Relaxed structures: P42/mnm MgF2(100) on P2/c ZnWO4(010)

5 cells of MgF2(100) on 3 of ZnWO4(010), with [010] along [100]; the film is strained by +1.7% and −2.7% in the plane and +0.4% along its normal. The learned potential PET-MAD placed the film on the substrate, for up to three pairs of terminations. DFT then relaxed up to 6 Å on each side of the interface, with the rest of the substrate held and the rest of the film rigid, and the same atoms of each slab alone.

The interface (80 F, 40 Mg, 96 O, 24 W and 24 Zn atoms), relaxed in r2SCAN+rVV10:
264
Lattice="4.661 0 0 0.1235 14.7244 0 0 0 56" pbc="T T F"
O 3.482 2.785 7.413
O 1.23 4.588 7.414
O 3.523 7.693 7.413
O 1.271 9.496 7.414
O 3.564 12.601 7.413
O 1.312 14.404 7.414
Zn 4.665 1.235 7.949
Zn 4.707 6.143 7.949
Zn 4.748 11.051 7.949
W 2.355 3.686 8.459
W 2.396 8.594 8.459
W 2.437 13.502 8.459
O 3.361 0.275 8.986
O 1.313 2.186 8.986
O 3.403 5.183 8.986
O 1.354 7.095 8.986
O 3.444 10.091 8.986
O 1.396 12.003 8.986
O 3.366 2.75 10.165
O 1.351 4.616 10.162
O 3.407 7.658 10.165
O 1.393 9.524 10.162
O 3.448 12.566 10.165
O 1.434 14.432 10.162
W 2.34 1.228 10.634
W 2.381 6.137 10.634
W 2.423 11.045 10.634
Zn 4.691 3.682 11.379
Zn 4.732 8.59 11.379
Zn 4.773 13.498 11.379
O 3.53 0.474 11.732
O 1.146 1.979 11.731
O 3.571 5.383 11.732
O 1.187 6.887 11.731
O 3.612 10.291 11.732
O 1.228 11.795 11.731
O 3.552 2.93 13.108
O 1.171 4.432 13.108
O 3.593 7.838 13.108
O 1.212 9.341 13.108
O 3.634 12.746 13.108
O 1.253 14.249 13.108
Zn 0.01 1.227 13.427
Zn 0.051 6.135 13.427
Zn 0.093 11.043 13.427
W 2.361 3.681 14.219
W 2.402 8.589 14.219
W 2.444 13.497 14.219
O 3.347 0.316 14.659
O 1.334 2.138 14.659
O 3.389 5.224 14.659
O 1.375 7.046 14.659
O 3.43 10.133 14.659
O 1.417 11.954 14.659
O 3.368 2.77 15.858
O 1.355 4.592 15.858
O 3.409 7.678 15.858
O 1.396 9.5 15.858
O 3.45 12.587 15.858
O 1.437 14.408 15.858
W 2.341 1.227 16.298
W 2.382 6.135 16.298
W 2.423 11.043 16.298
Zn 0.031 3.681 17.09
Zn 0.072 8.589 17.09
Zn 0.113 13.497 17.09
O 3.531 0.476 17.409
O 1.151 1.978 17.409
O 3.572 5.384 17.409
O 1.192 6.886 17.409
O 3.613 10.292 17.409
O 1.233 11.794 17.409
O 3.552 2.93 18.797
O 1.171 4.432 18.797
O 3.593 7.838 18.797
O 1.212 9.341 18.797
O 3.634 12.746 18.797
O 1.253 14.249 18.797
Zn 0.01 1.227 19.116
Zn 0.051 6.135 19.116
Zn 0.093 11.043 19.116
W 2.361 3.681 19.908
W 2.402 8.589 19.908
W 2.444 13.497 19.908
O 3.347 0.316 20.348
O 1.334 2.138 20.348
O 3.389 5.224 20.348
O 1.375 7.046 20.348
O 3.43 10.133 20.348
O 1.417 11.954 20.348
O 3.368 2.77 21.547
O 1.355 4.592 21.547
O 3.409 7.678 21.547
O 1.396 9.5 21.547
O 3.45 12.587 21.547
O 1.437 14.408 21.547
W 2.341 1.227 21.987
W 2.382 6.135 21.987
W 2.423 11.043 21.987
Zn 0.031 3.681 22.779
Zn 0.072 8.589 22.779
Zn 0.113 13.497 22.779
O 3.531 0.476 23.098
O 1.151 1.978 23.098
O 3.572 5.384 23.098
O 1.192 6.886 23.098
O 3.613 10.292 23.098
O 1.233 11.794 23.098
O 3.558 2.931 24.459
O 1.181 4.441 24.459
O 3.563 7.835 24.496
O 1.197 9.343 24.498
O 3.63 12.728 24.502
O 1.262 14.229 24.488
Zn 0.027 1.228 24.806
Zn 0.067 6.146 24.816
Zn 0.105 11.051 24.841
W 2.375 3.691 25.561
W 2.396 8.606 25.604
W 2.451 13.499 25.606
O 3.361 0.305 26.013
O 1.352 2.159 26.017
O 3.386 5.231 26.008
O 3.41 10.126 26.03
O 1.348 7.078 26.081
O 1.416 11.972 26.102
O 3.424 2.773 27.2
O 1.321 4.632 27.186
O 3.428 7.642 27.242
O 1.437 14.448 27.232
O 1.354 9.539 27.279
O 3.502 12.554 27.255
W 2.371 1.26 27.687
W 2.383 6.118 27.692
W 2.429 11.049 27.753
Zn 0.139 13.513 28.344
Zn 0.074 3.675 28.374
Zn 0.08 8.517 28.396
O 3.485 0.408 28.74
O 3.478 5.232 28.736
O 3.556 10.115 28.713
O 1.292 2.126 28.804
O 1.338 6.929 28.923
O 1.447 11.932 28.972
F 0.687 4.634 30.205
F 0.274 13.778 30.408
F 4.55 8.08 30.513
F 4.629 10.795 30.83
F 4.474 2.068 30.854
Mg 0.888 6.417 31.028
Mg 1.036 12.249 31.298
Mg 0.773 0.541 31.435
Mg 0.934 3.412 31.602
Mg 0.877 9.36 31.574
F 1.968 7.821 32.057
F 2.07 13.768 32.134
F 1.978 1.915 32.223
F 1.937 4.976 32.245
F 2.094 10.797 32.173
F 4.235 6.365 32.661
F 4.234 0.467 32.938
F 4.373 12.33 32.88
F 4.241 3.491 32.958
F 4.308 9.295 33.001
Mg 3.257 7.829 33.65
Mg 3.249 1.969 33.735
Mg 3.251 4.96 33.707
Mg 3.341 10.83 33.701
Mg 3.32 13.742 33.712
F 2.282 9.331 34.533
F 2.235 0.503 34.589
F 2.251 3.456 34.572
F 2.307 6.414 34.588
F 2.336 12.279 34.573
F 4.621 4.942 35.137
F 4.633 7.841 35.128
F 4.595 1.982 35.158
F 4.661 10.82 35.161
F 4.679 13.758 35.166
Mg 0.874 0.502 36.032
Mg 0.899 3.447 36.032
Mg 0.924 6.392 36.032
Mg 0.948 9.337 36.032
Mg 0.973 12.282 36.032
F 1.821 1.968 36.938
F 1.845 4.912 36.938
F 1.87 7.857 36.938
F 1.895 10.802 36.938
F 1.919 13.747 36.938
F 4.136 0.498 37.425
F 4.161 3.443 37.425
F 4.186 6.388 37.425
F 4.21 9.333 37.425
F 4.235 12.278 37.425
Mg 3.217 1.977 38.333
Mg 3.242 4.922 38.333
Mg 3.267 7.866 38.333
Mg 3.291 10.811 38.333
Mg 3.316 13.756 38.333
F 2.271 0.51 39.24
F 2.296 3.455 39.24
F 2.32 6.4 39.24
F 2.345 9.345 39.24
F 2.37 12.289 39.24
F 4.616 1.981 39.727
F 4.641 4.926 39.727
F 4.665 7.87 39.727
F 4.69 10.815 39.727
F 4.715 13.76 39.727
Mg 0.874 0.502 40.636
Mg 0.899 3.447 40.636
Mg 0.924 6.392 40.636
Mg 0.948 9.337 40.636
Mg 0.973 12.282 40.636
F 1.821 1.968 41.542
F 1.845 4.912 41.542
F 1.87 7.857 41.542
F 1.895 10.802 41.542
F 1.919 13.747 41.542
F 4.136 0.498 42.029
F 4.161 3.443 42.029
F 4.186 6.388 42.029
F 4.21 9.333 42.029
F 4.235 12.278 42.029
Mg 3.217 1.977 42.937
Mg 3.242 4.922 42.937
Mg 3.267 7.866 42.937
Mg 3.291 10.811 42.937
Mg 3.316 13.756 42.937
F 2.267 0.507 43.846
F 2.292 3.452 43.846
F 2.316 6.397 43.846
F 2.341 9.342 43.846
F 2.366 12.287 43.846
F 4.601 1.98 44.355
F 4.626 4.925 44.355
F 4.651 7.87 44.355
F 4.675 10.815 44.355
F 4.7 13.759 44.355
Mg 0.877 0.503 45.252
Mg 0.901 3.448 45.252
Mg 0.926 6.393 45.252
Mg 0.951 9.337 45.252
Mg 0.975 12.282 45.252
F 1.853 1.97 46.14
F 1.878 4.915 46.14
F 1.902 7.86 46.14
F 1.927 10.805 46.14
F 1.952 13.749 46.14
F 4.237 0.5 46.737
F 4.262 3.445 46.737
F 4.287 6.39 46.737
F 4.311 9.335 46.737
F 4.336 12.28 46.737
Mg 3.165 1.978 47.584
Mg 3.19 4.923 47.584
Mg 3.215 7.868 47.584
Mg 3.239 10.813 47.584
Mg 3.264 13.758 47.584
F 2.547 0.509 48.591
F 2.572 3.454 48.591
F 2.597 6.399 48.591
F 2.621 9.344 48.591
F 2.646 12.289 48.591

The strained slab of P42/mnm MgF2(100) alone (80 F and 40 Mg atoms), relaxed in r2SCAN+rVV10:
120
Lattice="4.661 0 0 0.1235 14.7244 0 0 0 32" pbc="T T F"
F 0.216 1.979 6.912
F 0.241 4.924 6.913
F 0.265 7.869 6.913
F 0.291 10.814 6.912
F 0.315 13.759 6.912
Mg 0.824 0.502 7.898
Mg 0.849 3.447 7.898
Mg 0.874 6.392 7.898
Mg 0.899 9.337 7.898
Mg 0.923 12.282 7.898
F 1.924 1.969 8.743
F 1.948 4.914 8.743
F 1.973 7.859 8.743
F 1.998 10.803 8.743
F 2.022 13.748 8.743
F 4.18 0.495 9.349
F 4.205 3.44 9.349
F 4.23 6.385 9.349
F 4.255 9.329 9.348
F 4.28 12.274 9.349
Mg 3.223 1.972 10.224
Mg 3.248 4.917 10.224
Mg 3.273 7.862 10.224
Mg 3.298 10.807 10.224
Mg 3.322 13.752 10.224
F 2.26 0.504 11.125
F 2.285 3.45 11.125
F 2.31 6.395 11.125
F 2.335 9.339 11.125
F 2.36 12.284 11.125
F 4.608 1.977 11.643
F 4.633 4.922 11.643
F 4.658 7.867 11.643
F 4.682 10.812 11.643
F 4.707 13.757 11.643
Mg 0.876 0.501 12.548
Mg 0.9 3.446 12.548
Mg 0.925 6.39 12.548
Mg 0.95 9.335 12.548
Mg 0.974 12.28 12.548
F 1.822 1.966 13.454
F 1.847 4.911 13.454
F 1.871 7.856 13.454
F 1.896 10.801 13.454
F 1.921 13.745 13.454
F 4.138 0.496 13.941
F 4.163 3.441 13.941
F 4.187 6.386 13.941
F 4.212 9.331 13.941
F 4.237 12.276 13.941
Mg 3.219 1.975 14.849
Mg 3.243 4.92 14.849
Mg 3.268 7.865 14.849
Mg 3.293 10.81 14.849
Mg 3.317 13.754 14.849
F 2.272 0.508 15.756
F 2.297 3.453 15.756
F 2.322 6.398 15.756
F 2.347 9.343 15.756
F 2.371 12.288 15.756
F 4.617 1.979 16.242
F 4.642 4.924 16.242
F 4.667 7.869 16.242
F 4.691 10.814 16.242
F 4.716 13.758 16.242
Mg 0.876 0.501 17.152
Mg 0.9 3.446 17.152
Mg 0.925 6.39 17.152
Mg 0.95 9.335 17.152
Mg 0.974 12.28 17.152
F 1.822 1.966 18.058
F 1.847 4.911 18.058
F 1.871 7.856 18.058
F 1.896 10.801 18.058
F 1.921 13.745 18.058
F 4.138 0.496 18.545
F 4.163 3.441 18.545
F 4.187 6.386 18.545
F 4.212 9.331 18.545
F 4.237 12.276 18.545
Mg 3.219 1.975 19.453
Mg 3.243 4.92 19.453
Mg 3.268 7.865 19.453
Mg 3.293 10.81 19.453
Mg 3.317 13.754 19.453
F 2.268 0.505 20.362
F 2.293 3.45 20.362
F 2.318 6.395 20.362
F 2.342 9.34 20.362
F 2.367 12.285 20.362
F 4.603 1.978 20.872
F 4.627 4.923 20.872
F 4.652 7.868 20.872
F 4.677 10.813 20.872
F 4.701 13.758 20.872
Mg 0.878 0.501 21.768
Mg 0.903 3.446 21.768
Mg 0.927 6.391 21.768
Mg 0.952 9.336 21.768
Mg 0.977 12.281 21.768
F 1.854 1.968 22.656
F 1.879 4.913 22.656
F 1.904 7.858 22.656
F 1.928 10.803 22.656
F 1.953 13.748 22.656
F 4.239 0.498 23.253
F 4.263 3.443 23.253
F 4.288 6.388 23.253
F 4.313 9.333 23.253
F 4.338 12.278 23.253
Mg 3.167 1.976 24.1
Mg 3.191 4.921 24.1
Mg 3.216 7.866 24.1
Mg 3.241 10.811 24.1
Mg 3.265 13.756 24.1
F 2.549 0.507 25.107
F 2.573 3.452 25.107
F 2.598 6.397 25.107
F 2.623 9.342 25.107
F 2.648 12.287 25.107
